Relaxed crystal structures

KGaTe2 (I-42d), relaxed in r2SCAN:
{"group": "I-42d", "cell": {"a": 7.875, "c": 9.393}, "sites": [["K", "4a", 0, 0, 0], ["Ga", "4b", 0, 0, 0.5], ["Te", "8d", 0.3365, 0.25, 0.125]]}

CuGaTe2 (I-42d), relaxed in r2SCAN:
{"group": "I-42d", "cell": {"a": 6.032, "c": 12.018}, "sites": [["Cu", "4a", 0, 0, 0], ["Ga", "4b", 0, 0, 0.5], ["Te", "8d", 0.2388, 0.25, 0.125]]}

CdZnTe2 (I-42d), relaxed in r2SCAN:
{"group": "I-42d", "cell": {"a": 6.356, "c": 12.555}, "sites": [["Cd", "4a", 0, 0, 0], ["Zn", "4b", 0, 0, 0.5], ["Te", "8d", 0.2745, 0.25, 0.125]]}

LiGaTe2 (I-42d), relaxed in r2SCAN:
{"group": "I-42d", "cell": {"a": 6.377, "c": 11.821}, "sites": [["Li", "4a", 0, 0, 0], ["Ga", "4b", 0, 0, 0.5], ["Te", "8d", 0.2674, 0.25, 0.125]]}

NaGaTe2 (I-42d), relaxed in r2SCAN:
{"group": "I-42d", "cell": {"a": 7.149, "c": 10.59}, "sites": [["Na", "4a", 0, 0, 0], ["Ga", "4b", 0, 0, 0.5], ["Te", "8d", 0.3053, 0.25, 0.125]]}

LiAlTe2 (I-42d), relaxed in r2SCAN:
{"group": "I-42d", "cell": {"a": 6.391, "c": 11.816}, "sites": [["Li", "4a", 0, 0, 0], ["Al", "4b", 0, 0, 0.5], ["Te", "8d", 0.2693, 0.25, 0.125]]}
